Relaxed structures from a DFT study of C on O's site in HfO2 (Pca21); on the O site with 4 Hf at a mean 2.18 Å

They can include metastable forms, forms that only their symmetry keeps from distorting, and reference structures, such as a clean host or a free molecule. Many lattices were held, and may come from another functional. Learned potentials proposed many of the starting structures, and made any amorphous part.

A supercell with the defect (1 C, 48 Hf and 95 O atoms, charge +1, net moment 1 μB), relaxed in HSE06:
144
Lattice="-5.2461 -10.0602 5.0588 -5.2461 5.0301 -10.1176 5.2461 -5.0301 -10.1176" pbc="T T T"
Hf -0.168 -1.183 -17.695
O -1.414 -4.827 -16.419
O -1.396 0.187 -16.43
O -0.716 -2.181 -15.877
Hf -2.432 -1.175 -15.161
Hf -2.446 -6.214 -15.149
Hf 0.178 -3.861 -15.141
O -3.834 -5.192 -13.922
O -3.82 -0.171 -13.898
O -1.203 0.184 -13.898
O -1.212 -4.84 -13.843
O -4.528 -7.881 -13.361
O -1.916 -7.201 -13.356
O -4.523 -2.851 -13.366
O -1.922 -2.181 -13.353
O 0.71 -2.865 -13.346
Hf -2.8 -8.889 -12.633
Hf -5.413 -6.204 -12.644
Hf -0.177 -6.216 -12.587
Hf -2.787 -3.869 -12.589
Hf 2.445 -3.861 -12.622
Hf -0.174 -1.191 -12.625
Hf -2.766 1.169 -12.627
O -4.031 -10.239 -11.379
O -1.409 -9.888 -11.39
O -4.039 -5.209 -11.4
O 1.22 -5.226 -11.356
O 3.848 -4.842 -11.378
O -4.028 -0.194 -11.398
O -1.397 0.181 -11.376
O -1.408 -4.851 -11.227
O -5.967 -2.162 -10.903
O -3.32 -7.885 -10.81
O -5.936 -7.188 -10.835
O -0.712 -7.23 -10.821
O -3.339 -2.865 -10.802
O 1.912 -2.873 -10.8
O -0.71 -2.182 -10.799
O -3.314 2.165 -10.835
Hf 0.177 -8.939 -10.158
Hf -5.117 -3.859 -10.172
Hf -2.454 -11.244 -10.107
Hf -5.07 -8.882 -10.104
Hf 2.819 -6.225 -10.117
Hf 0.203 -3.858 -10.051
Hf -2.459 -1.166 -10.106
Hf -5.055 1.178 -10.136
Hf -2.448 -6.246 -10.011
O -3.843 -10.257 -8.855
O -1.214 -9.891 -8.866
O -3.925 -5.209 -8.869
O -6.49 -4.818 -8.861
O -3.862 -0.17 -8.862
O -6.48 0.204 -8.896
O -1.223 0.213 -8.855
O 1.483 -5.238 -8.825
O 4.06 -4.849 -8.846
O 0.756 -7.99 -8.387
C -1.222 -4.759 -8.405
O -4.654 -2.792 -8.377
O -1.924 -12.232 -8.29
O -4.511 -7.878 -8.303
O -7.147 -7.2 -8.311
O -1.854 -7.231 -8.27
O 3.337 -7.217 -8.309
O 0.714 -2.854 -8.273
O -7.198 -2.136 -8.316
O -1.986 -2.068 -8.253
O -4.539 2.172 -8.316
Hf -0.168 -11.24 -7.587
Hf -2.79 -8.916 -7.597
Hf 2.463 -8.933 -7.618
Hf -5.433 -6.199 -7.589
Hf 2.488 -3.853 -7.58
Hf -8.046 -3.837 -7.587
Hf -3.018 -3.716 -7.635
Hf -0.193 -1.163 -7.581
Hf -5.464 -1.119 -7.585
Hf -2.809 1.171 -7.583
Hf 0.047 -6.368 -7.516
O -1.296 -4.772 -6.966
O -4.021 -10.269 -6.328
O 1.226 -10.238 -6.33
O -1.387 -9.853 -6.325
O -9.268 -5.213 -6.32
O -4.006 -5.21 -6.324
O 1.25 -5.178 -6.282
O -6.645 -4.838 -6.328
O -4.041 -0.187 -6.319
O -1.409 0.196 -6.318
O 1.845 -7.814 -5.882
O -0.705 -12.225 -5.771
O -3.327 -7.934 -5.774
O -5.943 -7.2 -5.774
O -8.571 -2.853 -5.77
O 1.966 -2.829 -5.778
O -5.959 -2.167 -5.787
O -0.707 -2.172 -5.771
O -3.342 2.166 -5.771
O -0.721 -7.14 -5.719
O -3.34 -2.862 -5.74
Hf -2.439 -11.229 -5.054
Hf -5.084 -8.906 -5.06
Hf -7.694 -6.198 -5.053
Hf 0.182 -13.915 -5.048
Hf 0.183 -8.89 -5.044
Hf -2.519 -6.276 -5.032
Hf -5.096 -3.855 -5.039
Hf 0.275 -3.765 -5.027
Hf -2.45 -1.159 -5.047
O -1.229 -4.845 -4.035
O -3.847 -10.253 -3.8
O -1.219 -9.859 -3.796
O -9.076 -5.215 -3.791
O -3.86 -5.223 -3.802
O -6.47 -4.843 -3.793
O -3.835 -0.193 -3.779
O -1.223 0.189 -3.79
O -1.907 -12.224 -3.254
O -4.537 -7.888 -3.264
O -1.948 -7.179 -3.254
O -1.9 -2.172 -3.253
O -7.172 -7.2 -3.244
O -4.558 -2.856 -3.238
O 0.73 -2.85 -3.243
Hf -0.172 -6.18 -2.588
Hf -2.811 -3.84 -2.561
Hf -2.817 -8.896 -2.53
Hf -5.437 -6.22 -2.53
Hf -0.171 -1.148 -2.52
O -1.388 -4.828 -1.367
O -4.035 -10.243 -1.271
O -1.412 -9.866 -1.278
O -4.016 -5.24 -1.296
O -3.322 -2.873 -0.756
O -3.334 -7.901 -0.718
O -5.954 -7.204 -0.715
O -0.689 -2.167 -0.726
Hf -2.436 -11.201 0.011
Hf -5.079 -8.888 0.01
Hf -2.446 -6.209 -0.046
O -3.843 -5.274 1.233
O -3.846 -10.252 1.265
O -4.557 -7.912 1.829
